Computed properties of HfTa6P4 (P-6m2)

This crystal was derived from HfCr6P4 (P-6m2; itself a constructed crystal) by replacing Cr by Ta.

How was it computed?
We optimised the atoms and lattice with plane-wave r2SCAN, keeping the symmetry. For comparison we relaxed it with the hybrid HSE06 and PBEsol.

Computing times, on virtual CPUs of a shared AMD EPYC server
Method | k-points | One run
r2SCAN | 5×5×10 | 60 s on 1 CPU
PBEsol | 5×5×10 | 36 s on 1 CPU
r2SCAN (second run) | 5×5×10 | 38 s on 1 CPU
HSE06 | 5×5×10 | 56 s on 8 CPUs
One run is the wall time to compute the 11-atom cell from scratch, at fixed geometry with those k-points, plus any analysis of its bands, orbitals and charges, which differs between methods.

The formation energy's elemental references include orthorhombic P. HSE06 tends to make a metal's bands too wide and its moments too large, so a GGA is often nearer to measurement. The density of states is a broadened average over interpolated bands, and can be 20% or more from the value at the Fermi level itself.

Where are the atoms?
data_HfTa6P4
_symmetry_space_group_name_H-M 'P-6m2'
_symmetry_Int_Tables_number 187
_cell_length_a 7.806
_cell_length_b 7.806
_cell_length_c 3.36
_cell_angle_alpha 90
_cell_angle_beta 90
_cell_angle_gamma 120
loop_
_atom_site_label
_atom_site_fract_x
_atom_site_fract_y
_atom_site_fract_z
P1 0 0 0
P2 0.0084 0.5042 0.5
Ta1 0.2074 0.4148 0
Ta2 0.268 0.134 0.5
Hf1 0.6667 0.3333 0

What does the calculation predict?
Property | Method and value
Formation energy (eV/atom) | r2SCAN gives −0.784, HSE06 gives −0.852, PBEsol gives −0.794
Volume per atom (Å³) | r2SCAN gives 16.12, HSE06 gives 16.04, PBEsol gives 15.86
Density of states within 0.4 eV of E_F (states/eV per atom) | r2SCAN gives 0.61, HSE06 gives 0.51, PBEsol gives 0.66
Highest phonon at Γ (cm⁻¹) | HSE06 gives 462, PBEsol gives 456

It has no band gap in r2SCAN, and the states at the Fermi level are mainly Ta d. It has none in HSE06 either.

What is known of its stability?
At 0 K, r2SCAN finds it unstable against strain.